Relaxed structures from a DFT study of the C54 TiSi2(001) / 4 atomic planes of Mo2N (fcc metal with ordered N in half of its octahedral holes)(001) / C54 TiSi2(001) junction

They can include metastable forms and reference structures, such as a clean host or a free molecule. Learned potentials proposed many of the starting structures, and made any amorphous part.

The stack (Mo64N32Si140Ti70), relaxed in r2SCAN under constraints:
306
Lattice="8.3463 0 0 -4.1159 16.7735 0 0 0 41" pbc="T T F"
Si 0.683 1.227 6.501
Si 3.499 1.17 6.501
Ti 6.264 1.198 6.5
Si -0.666 3.566 6.501
Ti 2.099 3.594 6.5
Si 4.864 3.623 6.501
Si 0.699 6.019 6.501
Si 3.515 5.962 6.501
Ti 6.28 5.991 6.5
Si -0.65 8.358 6.501
Ti 2.115 8.387 6.5
Si 4.88 8.415 6.501
Ti -2.05 10.783 6.5
Si 0.715 10.811 6.501
Si 3.531 10.754 6.501
Si -0.634 13.151 6.501
Ti 2.132 13.179 6.5
Si 4.897 13.208 6.501
Si 3.548 15.547 6.501
Ti -2.033 15.575 6.5
Si 0.732 15.604 6.501
Ti 0 0 8.628
Si 2.765 0.029 8.627
Si 1.416 2.368 8.627
Ti 4.181 2.396 8.628
Si 6.946 2.425 8.627
Ti 0.016 4.792 8.628
Si 2.781 4.821 8.627
Si 5.598 4.764 8.627
Si -1.384 7.217 8.627
Si 1.433 7.16 8.627
Ti 4.198 7.189 8.628
Ti 0.033 9.585 8.628
Si 2.798 9.613 8.627
Si 5.614 9.556 8.627
Si -1.367 12.01 8.627
Si 1.449 11.953 8.627
Ti 4.214 11.981 8.628
Si -2.716 14.349 8.627
Ti 0.049 14.377 8.628
Si 2.814 14.406 8.627
Si 1.465 16.745 8.627
Ti 0.008 2.396 10.745
Si 2.779 2.449 10.743
Si 1.452 14.324 10.743
Ti 4.223 14.376 10.744
Ti 4.174 0 10.763
Si 6.931 0.037 10.754
Si 5.591 2.36 10.755
Si 1.428 4.755 10.759
Ti 4.197 4.805 10.783
Si 6.941 4.839 10.779
Ti 0.023 7.183 10.784
Si 2.797 7.243 10.77
Si 5.624 7.158 10.81
Si 1.434 9.53 10.77
Si -1.393 9.613 10.811
Ti 4.207 9.587 10.786
Si -2.711 11.932 10.78
Ti 0.033 11.967 10.783
Si 2.803 12.018 10.759
Si -1.36 14.413 10.755
Si -2.7 16.736 10.754
Ti 2.073 1.238 12.852
Si 4.867 1.23 12.871
Si 7.683 1.151 12.875
Si 0.664 3.639 12.874
Si 3.506 3.553 12.876
Ti 6.28 3.559 12.907
Si -0.658 5.939 12.943
Ti 2.09 5.999 12.865
Si 4.858 6.032 12.95
Si 3.551 8.344 12.934
Si 0.676 8.426 12.925
Si -0.629 10.742 12.948
Ti 2.143 10.773 12.865
Si 4.888 10.832 12.944
Si 3.571 13.132 12.874
Ti -2.047 13.212 12.906
Si 0.728 13.217 12.876
Si -0.631 15.541 12.87
Ti 2.162 15.532 12.852
Si -3.449 15.62 12.875
Ti 6.282 8.386 13.048
Si 0.691 0.994 14.98
Si 3.458 0.986 14.955
Ti 2.083 3.314 15.032
Si 3.385 5.746 14.989
Si 0.746 5.813 14.986
Ti 2.094 8.38 15.032
Si 0.847 11.021 14.986
Si 3.488 10.963 14.989
Ti 2.152 13.453 15.033
Si 0.78 15.783 14.956
Si 3.545 15.774 14.981
Ti 6.271 1.378 15.079
Si -0.6 3.701 15.075
Si 4.825 3.709 15.062
Si -0.593 13.06 15.06
Si 4.842 13.066 15.076
Ti -2.034 15.394 15.076
Ti 6.285 6.039 15.186
Si -0.518 8.347 15.245
Ti -2.049 10.726 15.183
Si 4.722 8.423 15.268
Mo 4.19 2.197 17.01
Mo 0.049 14.57 17.008
Mo 0.021 2.211 17.075
Mo 0.062 10.21 17.137
Mo 4.222 14.554 17.074
Mo 2.127 0.2 17.223
N 6.27 1.951 17.179
N 2.105 2.337 17.195
Mo 0.047 6.5 17.238
Mo 4.184 6.515 17.157
Mo 4.196 10.297 17.25
N 2.136 14.426 17.193
N -2.03 14.812 17.176
Mo 2.112 16.567 17.226
Mo 6.27 4.168 17.283
N 6.273 6.252 17.332
N -2.018 10.511 17.328
Mo -2.019 12.591 17.289
Mo 2.213 4.426 17.422
Mo 6.283 8.382 17.365
Mo 2.01 12.339 17.421
N 2.112 6.399 17.564
N 2.117 10.367 17.559
Mo 2.172 8.383 17.691
Mo -4.111 16.768 18.924
Mo 0.065 16.767 19.036
Mo 0.039 4.248 19.081
Mo 4.206 12.516 19.078
Mo 4.192 4.199 19.151
Mo 0.05 12.569 19.159
N 6.264 0.003 19.307
Mo 2.126 2.132 19.302
Mo 6.245 2.11 19.275
Mo 0.029 8.381 19.308
Mo 4.23 8.384 19.326
Mo 2.117 14.632 19.3
Mo -2.002 14.652 19.272
N -2.023 16.76 19.3
N 6.287 4.211 19.412
N -2.046 12.553 19.42
N 2.103 4.193 19.533
Mo 6.273 6.288 19.482
N -2.044 8.382 19.514
Mo -2.029 10.475 19.477
N 2.143 12.57 19.532
Mo 2.122 6.299 19.618
Mo 2.121 10.464 19.617
N 2.117 8.381 19.745
N -4.114 16.768 20.964
Mo 0.005 2.077 21.093
Mo 4.237 14.686 21.091
Mo 4.202 2.089 21.233
N 0.028 4.184 21.178
N 4.219 12.58 21.177
Mo 0.041 14.676 21.229
N 0.07 16.769 21.196
N 4.185 4.167 21.289
N 0.057 12.598 21.296
Mo 0.002 6.246 21.41
Mo 4.23 6.265 21.437
N 0.034 8.39 21.402
N 4.209 8.373 21.41
Mo 0.015 10.498 21.434
Mo 4.242 10.52 21.408
Mo -2.003 16.77 21.386
Mo 2.143 16.766 21.401
Mo 6.282 4.181 21.549
Mo 2.091 4.128 21.631
Mo -2.039 12.584 21.557
Mo 2.155 12.633 21.629
Mo -2.049 8.379 21.674
Mo 2.12 8.379 21.785
Mo -4.068 16.768 23.019
N 4.229 14.784 23.146
N 0.004 1.979 23.151
Mo -0.105 3.95 23.288
Mo 4.332 12.81 23.289
Mo 0.056 16.767 23.344
N 4.213 2.122 23.382
Mo 4.213 4.202 23.42
Mo 0.039 12.554 23.425
N 0.04 14.637 23.379
Mo 2.082 1.906 23.461
N 0.023 6.037 23.517
N 4.202 6.424 23.533
Mo -0.001 8.177 23.483
Mo 4.244 8.586 23.487
N 0.04 10.336 23.531
N 4.221 10.722 23.515
Mo 2.162 14.882 23.471
Mo 6.293 1.824 23.572
Mo 2.108 6.164 23.636
Mo 2.136 10.595 23.635
Mo -2.048 14.904 23.556
Mo 6.281 6.181 23.701
Mo -2.038 10.581 23.7
Si 2.613 0.032 25.444
Ti 4.184 2.336 25.527
Ti 0.056 14.423 25.525
Si 1.603 16.73 25.462
Si 2.729 4.676 25.633
Si 5.641 4.67 25.649
Ti 4.2 7.004 25.634
Ti 0.042 9.76 25.632
Si -1.402 12.092 25.648
Si 1.516 12.085 25.635
Si 1.376 2.571 25.722
Si 7.081 2.631 25.724
Ti 0.04 5.063 25.677
Si 1.432 7.384 25.729
Si 2.808 9.377 25.73
Ti 4.201 11.697 25.677
Si -2.843 14.128 25.721
Si 2.863 14.196 25.724
Ti 4.217 16.763 25.678
Si -1.333 7.393 25.755
Si 5.577 9.37 25.755
Ti 0.056 16.768 27.662
Si 6.911 0.035 27.785
Ti 0.031 2.382 27.845
Si 2.777 2.441 27.766
Si 5.606 2.35 27.761
Si 1.459 4.741 27.836
Ti 4.188 4.821 27.804
Si 6.962 4.826 27.833
Si 5.603 7.15 27.839
Si 2.785 7.229 27.835
Si 1.455 9.533 27.835
Si -1.36 9.612 27.839
Si -2.722 11.936 27.834
Ti 0.052 11.942 27.803
Si 2.782 12.021 27.836
Si 1.461 14.321 27.767
Si -1.369 14.414 27.76
Ti 4.208 14.381 27.845
Si -2.676 16.726 27.777
Ti 0.05 7.141 27.858
Ti 4.191 9.62 27.857
Si 7.67 1.139 29.94
Ti 2.096 1.196 29.924
Si 4.843 1.222 29.899
Si 3.525 3.541 29.93
Ti 6.269 3.576 29.927
Ti -2.053 8.381 29.946
Ti -2.029 13.187 29.927
Si 0.715 13.221 29.931
Si -0.603 15.54 29.899
Si -3.43 15.624 29.94
Ti 2.143 15.565 29.926
Si 0.693 3.626 29.951
Si -0.658 5.932 29.967
Ti 2.112 5.985 29.965
Si 4.876 6.021 29.955
Si 3.536 8.344 29.956
Si 0.705 8.419 29.956
Si -0.635 10.741 29.955
Ti 2.128 10.778 29.965
Si 4.899 10.83 29.967
Si 3.548 13.137 29.951
Si 0.688 1.221 32.083
Si 3.504 1.164 32.083
Ti 6.269 1.193 32.082
Si -0.661 3.561 32.083
Ti 2.104 3.589 32.082
Si 4.869 3.618 32.083
Si 0.704 6.014 32.083
Si 3.52 5.957 32.083
Ti 6.285 5.985 32.082
Si -0.645 8.353 32.083
Ti 2.12 8.381 32.082
Si 4.885 8.41 32.083
Si 3.536 10.749 32.083
Ti -2.045 10.778 32.082
Si 0.72 10.806 32.083
Si -0.628 13.145 32.083
Ti 2.137 13.174 32.082
Si 4.902 13.202 32.083
Si 3.553 15.542 32.083
Ti -2.028 15.57 32.082
Si 0.737 15.599 32.083
Si 2.77 0.023 34.209
Si 1.421 2.362 34.209
Ti 4.186 2.391 34.21
Si 6.951 2.419 34.209
Ti 0.021 4.787 34.21
Si 2.787 4.816 34.209
Si 5.603 4.759 34.209
Si -1.378 7.212 34.209
Si 1.438 7.155 34.209
Ti 4.203 7.183 34.21
Ti 0.038 9.58 34.21
Si 2.803 9.608 34.209
Si 5.619 9.551 34.209
Si 1.454 11.947 34.209
Si -1.362 12.004 34.209
Ti 4.219 11.976 34.21
Si -2.711 14.344 34.209
Ti 0.054 14.372 34.21
Si 2.819 14.401 34.209
Si 1.47 16.74 34.209
Ti -4.111 16.768 34.21

The stack (Mo64N32Si140Ti70), relaxed in r2SCAN under constraints:
306
Lattice="8.3463 0 0 -4.1159 16.7735 0 0 0 41" pbc="T T F"
Si 0.683 1.227 6.501
Si 3.499 1.17 6.501
Ti 6.264 1.198 6.5
Si -0.666 3.566 6.501
Ti 2.099 3.594 6.5
Si 4.864 3.623 6.501
Si 0.699 6.019 6.501
Si 3.515 5.962 6.501
Ti 6.28 5.991 6.5
Si -0.65 8.358 6.501
Ti 2.115 8.387 6.5
Si 4.88 8.415 6.501
Ti -2.05 10.783 6.5
Si 0.715 10.811 6.501
Si 3.531 10.754 6.501
Si -0.634 13.151 6.501
Ti 2.132 13.179 6.5
Si 4.897 13.208 6.501
Si 3.548 15.547 6.501
Ti -2.033 15.575 6.5
Si 0.732 15.604 6.501
Ti 0 0 8.628
Si 2.765 0.029 8.627
Si 1.416 2.368 8.627
Ti 4.181 2.396 8.628
Si 6.946 2.425 8.627
Ti 0.016 4.792 8.628
Si 2.781 4.821 8.627
Si 5.598 4.764 8.627
Si -1.384 7.217 8.627
Si 1.433 7.16 8.627
Ti 4.198 7.189 8.628
Ti 0.033 9.585 8.628
Si 2.798 9.613 8.627
Si 5.614 9.556 8.627
Si -1.367 12.01 8.627
Si 1.449 11.953 8.627
Ti 4.214 11.981 8.628
Si -2.716 14.349 8.627
Ti 0.049 14.377 8.628
Si 2.814 14.406 8.627
Si 1.465 16.745 8.627
Ti 4.189 4.789 10.743
Si 6.96 4.841 10.741
Si -2.713 16.717 10.741
Ti 0.058 16.77 10.742
Si 6.937 0.032 10.752
Ti 0.01 2.393 10.761
Si 2.766 2.429 10.752
Si 5.598 2.356 10.751
Si 1.427 4.753 10.754
Si 5.61 7.149 10.755
Ti 0.032 7.198 10.78
Si 2.774 7.231 10.779
Si -1.368 9.638 10.768
Si 1.459 9.55 10.808
Ti 4.203 9.575 10.78
Si -2.731 11.924 10.766
Ti 0.04 11.978 10.786
Si 2.788 12.005 10.81
Si 1.469 14.324 10.778
Si -1.361 14.411 10.759
Ti 4.214 14.36 10.782
Ti 2.116 1.15 12.849
Ti 6.258 3.628 12.848
Si 4.85 1.239 12.871
Si 7.67 1.158 12.865
Si 3.518 3.543 12.871
Si 0.707 3.62 12.868
Si -0.658 5.945 12.87
Ti 2.116 5.952 12.907
Si 4.85 6.029 12.867
Si 3.52 8.332 12.938
Si 0.69 8.427 12.948
Ti 6.272 8.392 12.86
Si -0.621 10.734 12.94
Si 4.855 10.814 12.91
Si 3.549 13.137 12.944
Ti -2.022 13.164 12.861
Si 0.72 13.223 12.943
Si -0.593 15.525 12.871
Si -3.436 15.609 12.874
Ti 2.135 15.605 12.9
Ti 2.103 10.779 13.046
Si -0.7 3.375 14.945
Si 0.734 1.398 14.953
Si 3.501 1.388 14.977
Si 4.875 3.382 14.97
Ti 6.269 5.7 15.023
Si -0.777 8.131 14.984
Si 4.93 8.205 14.973
Ti -2.115 10.769 15.018
Si -0.679 13.367 14.99
Si 5.031 13.412 14.981
Ti -2.01 15.841 15.031
Ti 6.268 1.013 15.066
Ti 2.111 3.771 15.077
Si 0.651 6.093 15.059
Si 3.599 6.084 15.067
Si 3.584 15.447 15.05
Si 0.689 15.453 15.07
Ti 2.121 8.419 15.182
Si 3.639 10.734 15.223
Ti 2.134 13.108 15.173
Si 0.519 10.813 15.294
Mo 0.006 0.176 17
Mo 0.03 4.576 17.008
Mo 4.184 0.159 17.066
Mo 4.215 4.589 17.072
Mo 4.256 12.545 17.109
N 2.096 0.023 17.182
N 6.274 0.411 17.167
Mo 2.071 2.172 17.218
Mo 6.314 2.581 17.206
N 2.113 4.322 17.175
N 6.295 4.711 17.19
Mo 0.034 8.848 17.174
Mo 4.237 8.905 17.213
Mo 2.124 6.529 17.255
N 2.131 8.623 17.322
Mo 0.041 12.697 17.251
N 2.183 12.882 17.315
Mo 2.18 14.959 17.29
Mo 6.385 6.802 17.412
Mo 2.102 10.756 17.361
Mo -2.162 14.709 17.407
N -2.05 12.734 17.548
N -2.056 8.777 17.553
Mo -1.895 10.754 17.672
Mo 4.192 2.365 18.917
Mo 0.028 2.363 19.02
Mo 0.034 6.578 19.13
Mo 4.234 6.618 19.071
Mo 0.054 14.89 19.067
Mo 4.24 14.944 19.156
Mo 2.079 0.225 19.287
Mo 6.304 0.244 19.261
N 2.108 2.368 19.301
N 6.283 2.354 19.278
Mo 2.092 4.474 19.271
Mo 6.316 4.502 19.297
Mo 0.09 10.754 19.335
Mo 4.231 10.753 19.284
N 2.131 6.58 19.38
N 2.144 14.923 19.422
N 6.298 6.561 19.523
Mo 2.118 8.659 19.47
N 2.159 10.751 19.505
Mo 2.163 12.845 19.46
N -2.01 14.938 19.519
Mo -2.034 8.668 19.606
Mo -2.034 12.832 19.605
N -2.048 10.748 19.727
N 4.182 2.361 20.959
Mo 4.197 0.28 21.076
Mo 4.196 4.445 21.085
Mo 0.004 0.271 21.219
N 0.045 2.364 21.176
Mo 0.049 4.458 21.228
N 4.223 6.552 21.166
N 0.067 14.949 21.166
Mo 6.322 2.36 21.35
N 0.026 6.537 21.267
N 4.244 14.967 21.291
Mo 2.116 2.359 21.401
Mo 0.075 8.634 21.424
Mo 4.192 8.615 21.4
N 0.05 10.742 21.408
N 4.222 10.758 21.385
Mo 0.084 12.891 21.391
Mo 4.208 12.866 21.415
Mo 2.123 6.55 21.518
Mo 6.283 6.493 21.621
Mo -2 14.995 21.614
Mo 2.15 14.955 21.559
Mo 2.143 10.74 21.663
Mo -2.041 10.742 21.769
Mo 4.341 2.362 23.015
N 4.175 0.383 23.127
N 4.181 4.34 23.143
Mo -0.017 2.36 23.319
Mo 4.053 6.312 23.273
Mo 0.147 15.179 23.282
N 0.016 0.228 23.365
Mo 6.272 4.306 23.434
N 0.071 4.485 23.374
Mo 0.067 6.562 23.398
Mo 4.238 14.913 23.417
Mo 2.123 0.514 23.478
Mo 6.263 0.452 23.517
N 4.211 8.395 23.505
N 0.042 8.786 23.518
Mo 4.185 10.54 23.467
Mo 0.082 10.955 23.48
N 4.227 12.699 23.512
N 0.064 13.086 23.497
Mo 2.14 4.141 23.582
Mo -2.047 8.528 23.619
Mo -2.022 12.959 23.616
Mo 2.12 8.548 23.684
Mo 2.149 12.947 23.68
Si 6.747 2.405 25.389
Ti 0.006 0.014 25.507
Si 1.523 2.326 25.464
Ti 0.02 4.701 25.514
Si -1.429 7.044 25.614
Si 1.474 7.039 25.633
Ti 0.037 9.377 25.619
Ti 4.226 12.129 25.611
Si -2.642 14.448 25.62
Si 2.777 14.458 25.628
Ti 4.114 2.351 25.669
Si 2.917 5 25.709
Si 5.555 4.951 25.702
Ti 4.222 7.43 25.657
Si 2.851 9.76 25.736
Si 5.615 9.75 25.711
Si -1.359 11.745 25.714
Si 1.418 11.738 25.739
Ti 0.038 14.06 25.66
Si 1.335 16.489 25.699
Si -1.299 16.561 25.709
Ti -0.013 2.365 27.64
Si 6.92 0.014 27.739
Si 5.61 2.32 27.746
Si 1.434 4.723 27.743
Si 6.953 4.808 27.745
Si -2.71 16.691 27.749
Si 2.739 2.4 27.776
Ti 4.21 4.751 27.826
Si 5.639 7.111 27.816
Ti 0.021 7.191 27.785
Si 2.796 7.195 27.812
Si 1.438 9.519 27.82
Ti 4.231 9.509 27.838
Si -1.38 9.598 27.815
Si -2.713 11.902 27.815
Ti 0.026 11.988 27.837
Si 2.822 11.98 27.819
Si 1.458 14.305 27.815
Ti 4.231 14.311 27.782
Si -1.382 14.39 27.817
Ti 0.041 16.751 27.826
Si 7.69 1.135 29.878
Ti 2.088 1.16 29.907
Si 4.863 1.223 29.918
Si 3.5 3.509 29.92
Si 0.673 3.589 29.876
Ti 6.271 3.563 29.901
Si -0.646 5.91 29.909
Ti 2.1 5.946 29.905
Si 4.87 5.997 29.928
Si 3.518 8.302 29.946
Si 0.707 8.391 29.933
Ti 6.289 8.355 29.944
Si -0.633 10.715 29.935
Ti 2.125 10.752 29.925
Si 4.882 10.788 29.934
Ti -2.042 13.148 29.943
Si 3.542 13.112 29.933
Si 0.729 13.201 29.945
Si -0.621 15.507 29.931
Si -3.456 15.591 29.908
Ti 2.147 15.557 29.906
Si 3.499 1.139 32.059
Si 0.683 1.196 32.059
Ti 6.264 1.168 32.058
Si -0.666 3.535 32.059
Ti 2.099 3.564 32.058
Si 4.864 3.592 32.059
Si 3.515 5.932 32.059
Si 0.699 5.989 32.059
Ti 6.28 5.96 32.058
Si -0.65 8.328 32.059
Ti 2.115 8.356 32.058
Si 4.88 8.385 32.059
Si 3.531 10.724 32.059
Ti -2.05 10.753 32.058
Si 0.715 10.781 32.059
Si -0.634 13.12 32.059
Ti 2.132 13.149 32.058
Si 4.897 13.177 32.059
Ti -2.033 15.545 32.058
Si 3.548 15.517 32.059
Si 0.732 15.574 32.059
Si 1.416 2.337 34.185
Ti 4.181 2.366 34.186
Si 6.946 2.394 34.185
Si 5.598 4.734 34.185
Ti 0.016 4.762 34.186
Si 2.781 4.791 34.185
Si 1.433 7.13 34.185
Si -1.384 7.187 34.185
Ti 4.198 7.158 34.186
Si 5.614 9.526 34.185
Ti 0.033 9.555 34.186
Si 2.798 9.583 34.185
Si 1.449 11.922 34.185
Si -1.367 11.979 34.185
Ti 4.214 11.951 34.186
Si -2.716 14.318 34.185
Ti 0.049 14.347 34.186
Si 2.814 14.375 34.185
Si 1.465 16.715 34.185
Ti 4.23 16.743 34.186
Si -1.351 16.772 34.185

The stack (Mo64N32Si140Ti70), relaxed in r2SCAN under constraints:
306
Lattice="8.3463 0 0 -4.1159 16.7735 0 0 0 41" pbc="T T F"
Si 0.683 1.227 6.501
Si 3.499 1.17 6.501
Ti 6.264 1.198 6.5
Si -0.666 3.566 6.501
Ti 2.099 3.594 6.5
Si 4.864 3.623 6.501
Si 0.699 6.019 6.501
Si 3.515 5.962 6.501
Ti 6.28 5.991 6.5
Si -0.65 8.358 6.501
Ti 2.115 8.387 6.5
Si 4.88 8.415 6.501
Ti -2.05 10.783 6.5
Si 0.715 10.811 6.501
Si 3.531 10.754 6.501
Si -0.634 13.151 6.501
Ti 2.132 13.179 6.5
Si 4.897 13.208 6.501
Si 3.548 15.547 6.501
Ti -2.033 15.575 6.5
Si 0.732 15.604 6.501
Ti 0 0 8.628
Si 2.765 0.029 8.627
Si 1.416 2.368 8.627
Ti 4.181 2.396 8.628
Si 6.946 2.425 8.627
Ti 0.016 4.792 8.628
Si 2.781 4.821 8.627
Si 5.598 4.764 8.627
Si -1.384 7.217 8.627
Si 1.433 7.16 8.627
Ti 4.198 7.189 8.628
Ti 0.033 9.585 8.628
Si 2.798 9.613 8.627
Si 5.614 9.556 8.627
Si -1.367 12.01 8.627
Si 1.449 11.953 8.627
Ti 4.214 11.981 8.628
Si -2.716 14.349 8.627
Ti 0.049 14.377 8.628
Si 2.814 14.406 8.627
Si 1.465 16.745 8.627
Si 5.585 2.342 10.743
Ti 0.01 2.395 10.743
Ti 0.024 7.188 10.743
Si 2.797 7.242 10.743
Si 6.937 0.038 10.759
Si 2.773 2.43 10.754
Si 1.434 4.753 10.752
Ti 4.191 4.791 10.761
Si 6.947 4.826 10.754
Si 5.607 7.152 10.752
Si 1.444 9.546 10.755
Si -1.389 9.632 10.778
Ti 4.213 9.597 10.78
Si -2.706 11.948 10.808
Ti 0.037 11.972 10.777
Si 2.813 12.036 10.769
Si 1.45 14.32 10.764
Si -1.376 14.401 10.81
Ti 4.22 14.374 10.785
Si -2.695 16.725 10.777
Ti 0.051 16.759 10.782
Ti 2.092 6.03 12.848
Ti 2.089 1.229 12.904
Si 4.864 1.234 12.881
Si 7.708 1.154 12.876
Ti 6.299 3.549 12.853
Si 0.685 3.638 12.873
Si 3.503 3.559 12.866
Si -0.646 5.941 12.871
Si 4.887 6.021 12.865
Si 3.528 8.347 12.873
Ti -2.05 8.352 12.901
Si 0.68 8.431 12.872
Si -0.643 10.73 12.938
Ti 2.105 10.79 12.859
Si 4.867 10.833 12.947
Si 3.553 13.134 12.944
Si 0.688 13.211 12.905
Si -0.613 15.537 12.941
Si -3.439 15.617 12.933
Ti 2.159 15.566 12.854
Ti -2.071 13.178 13.045
Si 3.484 5.781 14.944
Ti 6.296 1.468 15.039
Si -0.659 3.795 14.982
Si 4.911 3.798 14.954
Si 0.708 5.788 14.973
Ti 2.105 8.101 15.026
Si 3.398 10.532 14.987
Si 0.775 10.593 14.985
Ti 2.041 13.163 15.013
Si 3.514 15.748 14.961
Si 0.876 15.821 14.975
Si 0.651 1.079 15.079
Si 3.534 1.084 15.06
Ti 2.104 3.429 15.065
Ti 6.291 6.155 15.07
Si -0.593 8.489 15.067
Si 4.86 8.507 15.06
Ti -2.044 10.839 15.177
Si -0.541 13.139 15.21
Ti -2.026 15.509 15.159
Si 4.662 13.225 15.336
Mo 4.174 2.592 17.007
Mo 4.219 7.002 16.989
Mo 0.028 2.559 17.068
Mo 0.037 7.007 17.066
Mo 0.098 14.899 17.063
N 6.278 2.416 17.156
N 2.105 2.829 17.172
Mo 6.247 4.57 17.219
Mo 2.154 5.002 17.216
N 6.287 6.748 17.162
N 2.13 7.137 17.168
Mo 4.217 11.256 17.173
Mo 0.076 11.38 17.187
Mo 4.22 15.156 17.237
Mo 2.143 0.592 17.305
Mo -2.038 8.982 17.296
N -2.023 11.061 17.323
N -1.956 15.302 17.292
Mo 6.037 0.355 17.44
Mo 2.179 9.241 17.388
Mo -2.093 13.192 17.413
N 2.128 15.168 17.545
N 2.122 11.216 17.579
Mo 2.347 13.194 17.669
Mo 0.028 4.812 18.912
Mo 0.003 0.542 19.101
Mo 4.212 4.794 19.061
Mo 0.06 9.046 19.087
Mo 4.216 9.006 19.118
Mo 4.178 0.612 19.247
Mo 2.153 2.7 19.276
Mo 6.259 2.671 19.256
N 2.117 4.802 19.291
N 6.296 4.815 19.299
Mo 2.15 6.941 19.264
Mo 6.278 6.923 19.258
Mo 0.068 13.186 19.301
N 2.08 0.592 19.43
N -2.042 9.021 19.429
Mo 4.282 13.184 19.36
Mo -2.002 15.284 19.43
N 6.297 0.607 19.536
N 2.135 9.001 19.507
Mo -2.042 11.097 19.468
Mo 2.144 11.11 19.625
N -1.998 13.19 19.552
Mo 2.143 15.279 19.611
N 2.128 13.187 19.727
Mo 0.048 2.724 21.022
N 0.037 4.802 20.958
Mo 0.031 6.88 21.038
N 0.024 0.632 21.243
Mo 4.211 2.725 21.183
N 4.237 4.813 21.246
Mo 4.243 6.903 21.208
N 0.044 8.984 21.193
N 4.216 8.973 21.25
N 4.195 0.642 21.407
Mo 2.143 4.746 21.364
Mo 6.314 4.757 21.414
Mo 0.033 11.035 21.393
Mo 4.252 11.062 21.427
N 0.048 13.186 21.398
N 4.226 13.173 21.428
Mo 0.053 15.285 21.397
Mo 4.26 15.325 21.399
Mo 2.087 0.739 21.565
Mo 6.304 0.749 21.628
Mo 2.123 8.946 21.608
Mo -2.043 8.977 21.566
Mo -2.036 13.222 21.696
Mo 2.136 13.23 21.773
Mo 0.117 4.711 23.022
N 0.021 6.708 23.054
Mo 2.153 2.777 23.209
Mo -0.012 1.094 23.342
N 4.24 6.948 23.345
Mo -0.035 8.724 23.322
N 4.209 2.681 23.376
Mo 4.128 4.826 23.444
Mo 2.1 6.729 23.402
Mo 4.223 9.032 23.387
Mo 4.168 0.544 23.543
Mo 6.312 2.941 23.494
Mo 6.33 6.599 23.528
N 0.032 10.843 23.492
N 4.214 11.291 23.514
Mo -0.001 13.043 23.486
Mo 4.241 13.461 23.494
N 0.045 15.159 23.492
N 4.234 15.716 23.48
Mo 2.12 11.028 23.611
Mo 2.179 15.484 23.584
Mo -2.049 11.02 23.682
Mo -2.069 15.473 23.658
N 0.226 3.111 24.195
Ti 4.104 2.507 25.516
Si 5.64 4.866 25.502
Si 2.566 4.985 25.461
Ti 4.173 7.211 25.495
Si 5.645 0.12 25.637
Si 2.628 0.214 25.626
Si 1.198 2.295 25.622
Si 1.341 7.507 25.638
Si 5.61 9.533 25.638
Si 2.733 9.558 25.616
Ti 0.02 9.952 25.63
Ti 4.193 11.886 25.616
Ti 0.021 14.664 25.593
Ti -0.123 4.718 25.667
Si -1.267 7.496 25.667
Si -1.351 12.283 25.723
Si 1.429 12.269 25.699
Si -2.797 14.26 25.726
Si 2.809 14.269 25.698
Ti 4.192 16.619 25.659
Si 6.866 2.223 25.805
Si 2.707 2.546 27.749
Ti 4.118 4.898 27.668
Si 5.592 7.24 27.732
Si 2.733 7.338 27.728
Si 1.371 0.041 27.821
Ti 4.125 0.062 27.772
Si 6.888 0.13 27.825
Ti -0.054 2.497 27.827
Si 5.483 2.459 27.789
Si 1.394 4.834 27.754
Si 6.875 4.93 27.791
Ti 0.008 7.268 27.81
Si 1.437 9.63 27.806
Si -1.402 9.717 27.803
Ti 4.165 9.71 27.788
Si -2.757 12.034 27.818
Ti 0.03 12.034 27.833
Si 2.767 12.121 27.81
Si 1.435 14.413 27.804
Si -1.395 14.506 27.804
Ti 4.171 14.502 27.84
Ti 2.053 1.304 29.91
Si 4.797 1.324 29.911
Si 7.635 1.261 29.931
Si 0.647 3.747 29.923
Si 3.479 3.657 29.885
Ti 6.227 3.683 29.914
Si -0.702 6.041 29.921
Ti 2.066 6.088 29.9
Si 4.815 6.124 29.881
Si 3.492 8.43 29.905
Si 0.664 8.52 29.921
Ti 6.242 8.47 29.9
Si -0.687 10.826 29.942
Ti 2.082 10.878 29.94
Si 4.846 10.911 29.934
Si 3.506 13.233 29.935
Ti -2.08 13.272 29.922
Si 0.674 13.313 29.931
Si -0.664 15.625 29.927
Si -3.482 15.718 29.945
Ti 2.096 15.664 29.941
Si 0.641 1.32 32.059
Si 3.457 1.263 32.059
Ti 6.222 1.291 32.057
Si -0.708 3.659 32.059
Ti 2.057 3.687 32.057
Si 4.822 3.716 32.059
Si 0.657 6.112 32.059
Si 3.473 6.055 32.059
Ti 6.238 6.084 32.057
Si -0.692 8.451 32.059
Ti 2.073 8.48 32.057
Si 4.838 8.508 32.059
Si 3.49 10.847 32.059
Ti -2.092 10.876 32.057
Si 0.674 10.905 32.059
Si -0.675 13.244 32.059
Ti 2.09 13.272 32.057
Si 4.855 13.301 32.059
Si 3.506 15.64 32.059
Ti -2.075 15.668 32.057
Si 0.69 15.697 32.059
Si 2.723 0.122 34.184
Si 5.539 0.065 34.184
Ti 8.304 0.093 34.186
Si 1.374 2.461 34.184
Ti 4.14 2.489 34.186
Si 6.905 2.518 34.184
Ti -0.025 4.885 34.186
Si 2.74 4.914 34.184
Si 5.556 4.857 34.184
Si -1.425 7.31 34.184
Si 1.391 7.253 34.184
Ti 4.156 7.282 34.186
Si 5.572 9.649 34.184
Ti -0.009 9.678 34.186
Si 2.756 9.706 34.184
Si 1.407 12.046 34.184
Si -1.409 12.103 34.184
Ti 4.172 12.074 34.186
Si -2.758 14.442 34.184
Ti 0.007 14.47 34.186
Si 2.772 14.499 34.184
